Relaxed surfaces of PrNiGe2 (Cmcm)

Miller indices refer to the conventional cell with roughly a = 4.3 Å, b = 16.7 Å, c = 4.2 Å. A slab's termination, or an adsorbate's site, needn't be the most stable one. Unless it was free, the lattice is the bulk crystal's, which may come from another functional.

A (110) slab (12 Ge, 6 Ni and 6 Pr atoms), relaxed in r2SCAN:
24
Lattice="4.2143 0 0 0 8.6339 0 0 0 27.0746" pbc="T T F"
Pr 1.054 6.759 8.011
Ge 3.161 4.524 8.239
Ni 1.054 3.555 8.747
Ge 1.054 1.226 8.876
Ge 3.161 8.525 9.623
Ni 3.161 6.23 10.144
Ge 1.054 5.112 10.484
Pr 3.161 2.794 10.972
Pr 1.054 7.962 11.934
Ge 3.161 5.645 12.491
Ni 1.054 4.548 12.79
Ge 1.054 2.269 13.293
Ge 3.161 0.898 13.781
Ni 3.161 7.253 14.285
Ge 1.054 6.156 14.583
Pr 3.161 3.839 15.14
Pr 1.054 0.373 16.103
Ge 3.161 6.689 16.591
Ni 1.054 5.571 16.931
Ge 1.054 3.275 17.451
Ge 3.161 1.941 18.199
Ni 3.161 8.246 18.327
Ge 1.054 7.277 18.836
Pr 3.161 5.042 19.064

A (110) slab with H added as an adsorbate (24 Ge, 1 H, 12 Ni and 12 Pr atoms), relaxed in r2SCAN with the first 24 atoms held:
49
Lattice="8.4286 0 0 0 8.6339 0 0 0 27.0746" pbc="T T F"
Pr 1.054 6.759 6.761
Pr 5.268 6.759 6.761
Ge 3.161 4.524 6.989
Ge 7.375 4.524 6.989
Ni 1.054 3.555 7.497
Ni 5.268 3.555 7.497
Ge 1.054 1.226 7.626
Ge 5.268 1.226 7.626
Ge 3.161 8.525 8.373
Ge 7.375 8.525 8.373
Ni 3.161 6.23 8.894
Ni 7.375 6.23 8.894
Ge 1.054 5.112 9.234
Ge 5.268 5.112 9.234
Pr 3.161 2.794 9.722
Pr 7.375 2.794 9.722
Pr 1.054 7.962 10.684
Pr 5.268 7.962 10.684
Ge 3.161 5.645 11.241
Ge 7.375 5.645 11.241
Ni 1.054 4.548 11.54
Ni 5.268 4.548 11.54
Ge 1.054 2.269 12.043
Ge 5.268 2.269 12.043
Ge 3.167 0.893 12.529
Ge 7.369 0.893 12.529
Ni 3.163 7.248 13.047
Ni 7.373 7.248 13.047
Ge 1.054 6.16 13.339
Ge 5.268 6.161 13.332
Pr 3.162 3.853 13.889
Pr 7.374 3.853 13.889
Pr 1.054 0.375 14.812
Pr 5.268 0.364 14.861
Ge 3.163 6.662 15.371
Ge 7.373 6.662 15.371
Ni 1.053 5.567 15.68
Ni 5.268 5.562 15.662
Ge 1.054 3.261 16.161
Ge 5.268 3.318 16.28
Ge 3.177 1.935 16.892
Ge 7.36 1.936 16.892
Ni 3.19 8.25 17.077
Ni 7.347 8.25 17.077
Ge 1.054 7.369 17.501
Ge 5.269 7.214 17.562
Pr 2.975 5.012 17.961
Pr 7.561 5.012 17.961
H 1.054 4.639 19.176

A (110) slab with H added as an adsorbate (24 Ge, 1 H, 12 Ni and 12 Pr atoms), relaxed in r2SCAN with the first 24 atoms held:
49
Lattice="8.4286 0 0 0 8.6339 0 0 0 27.0746" pbc="T T F"
Pr 1.054 6.759 6.761
Pr 5.268 6.759 6.761
Ge 3.161 4.524 6.989
Ge 7.375 4.524 6.989
Ni 1.054 3.555 7.497
Ni 5.268 3.555 7.497
Ge 1.054 1.226 7.626
Ge 5.268 1.226 7.626
Ge 3.161 8.525 8.373
Ge 7.375 8.525 8.373
Ni 3.161 6.23 8.894
Ni 7.375 6.23 8.894
Ge 1.054 5.112 9.234
Ge 5.268 5.112 9.234
Pr 3.161 2.794 9.722
Pr 7.375 2.794 9.722
Pr 1.054 7.962 10.684
Pr 5.268 7.962 10.684
Ge 3.161 5.645 11.241
Ge 7.375 5.645 11.241
Ni 1.054 4.548 11.54
Ni 5.268 4.548 11.54
Ge 1.054 2.269 12.043
Ge 5.268 2.269 12.043
Ge 3.163 0.899 12.544
Ge 7.372 0.899 12.544
Ni 3.169 7.254 13.035
Ni 7.366 7.254 13.035
Ge 1.054 6.174 13.327
Ge 5.268 6.161 13.334
Pr 3.152 3.85 13.892
Pr 7.384 3.85 13.892
Pr 1.054 0.372 14.835
Pr 5.268 0.367 14.86
Ge 3.177 6.676 15.338
Ge 7.359 6.676 15.338
Ni 1.054 5.621 15.69
Ni 5.268 5.553 15.686
Ge 1.054 3.29 16.217
Ge 5.268 3.259 16.216
Ge 3.166 1.92 16.941
Ge 7.37 1.92 16.941
Ni 3.166 8.218 17.106
Ni 7.37 8.218 17.106
Ge 5.268 7.253 17.566
Ge 1.054 7.406 17.642
Pr 3.118 5.035 17.832
Pr 7.418 5.035 17.832
H 1.054 5.993 18.714

A (110) slab with H added as an adsorbate (24 Ge, 1 H, 12 Ni and 12 Pr atoms), relaxed in r2SCAN with the first 24 atoms held:
49
Lattice="8.4286 0 0 0 8.6339 0 0 0 27.0746" pbc="T T F"
Pr 1.054 6.759 6.761
Pr 5.268 6.759 6.761
Ge 3.161 4.524 6.989
Ge 7.375 4.524 6.989
Ni 1.054 3.555 7.497
Ni 5.268 3.555 7.497
Ge 1.054 1.226 7.626
Ge 5.268 1.226 7.626
Ge 3.161 8.525 8.373
Ge 7.375 8.525 8.373
Ni 3.161 6.23 8.894
Ni 7.375 6.23 8.894
Ge 1.054 5.112 9.234
Ge 5.268 5.112 9.234
Pr 3.161 2.794 9.722
Pr 7.375 2.794 9.722
Pr 1.054 7.962 10.684
Pr 5.268 7.962 10.684
Ge 3.161 5.645 11.241
Ge 7.375 5.645 11.241
Ni 1.054 4.548 11.54
Ni 5.268 4.548 11.54
Ge 1.054 2.269 12.043
Ge 5.268 2.269 12.043
Ge 3.164 0.895 12.538
Ge 7.371 0.898 12.54
Ni 3.161 7.254 13.039
Ni 7.374 7.254 13.037
Ge 1.054 6.165 13.325
Ge 5.266 6.165 13.337
Pr 3.162 3.843 13.886
Pr 7.371 3.844 13.886
Pr 1.058 0.359 14.864
Pr 5.265 0.36 14.864
Ge 3.146 6.679 15.332
Ge 7.391 6.667 15.331
Ni 1.063 5.542 15.66
Ni 5.248 5.588 15.709
Ge 1.062 3.257 16.209
Ge 5.259 3.273 16.207
Ge 7.371 1.945 16.923
Ge 3.164 1.908 16.954
Ni 3.165 8.203 17.141
Ni 7.389 8.269 17.061
Ge 1.006 7.261 17.558
Ge 5.36 7.26 17.583
Pr 3.145 5.043 17.802
Pr 7.384 5.016 17.804
H 3.661 7.447 18.399

A (110) slab with H added as an adsorbate (24 Ge, 1 H, 12 Ni and 12 Pr atoms), relaxed in r2SCAN with the first 24 atoms held:
49
Lattice="8.4286 0 0 0 8.6339 0 0 0 27.0746" pbc="T T F"
Pr 1.054 6.759 6.761
Pr 5.268 6.759 6.761
Ge 3.161 4.524 6.989
Ge 7.375 4.524 6.989
Ni 1.054 3.555 7.497
Ni 5.268 3.555 7.497
Ge 1.054 1.226 7.626
Ge 5.268 1.226 7.626
Ge 3.161 8.525 8.373
Ge 7.375 8.525 8.373
Ni 3.161 6.23 8.894
Ni 7.375 6.23 8.894
Ge 1.054 5.112 9.234
Ge 5.268 5.112 9.234
Pr 3.161 2.794 9.722
Pr 7.375 2.794 9.722
Pr 1.054 7.962 10.684
Pr 5.268 7.962 10.684
Ge 3.161 5.645 11.241
Ge 7.375 5.645 11.241
Ni 1.054 4.548 11.54
Ni 5.268 4.548 11.54
Ge 1.054 2.269 12.043
Ge 5.268 2.269 12.043
Ge 3.161 0.893 12.532
Ge 7.375 0.896 12.53
Ni 3.161 7.249 13.048
Ni 7.375 7.253 13.035
Ge 1.051 6.161 13.333
Ge 5.271 6.161 13.333
Pr 7.375 3.843 13.894
Pr 3.161 3.87 13.878
Pr 1.05 0.357 14.84
Pr 5.271 0.357 14.84
Ge 7.375 6.666 15.335
Ge 3.161 6.704 15.366
Ni 1.061 5.56 15.68
Ni 5.26 5.56 15.68
Ge 1.018 3.295 16.287
Ge 5.304 3.295 16.287
Ge 3.161 1.936 16.729
Ge 7.375 1.897 16.872
Ni 7.375 8.225 17.084
Ni 3.161 8.301 17.131
Ge 1.053 7.289 17.587
Ge 5.268 7.289 17.587
Pr 3.161 5.083 17.831
Pr 7.375 5.09 17.843
H 3.161 0.848 18.175
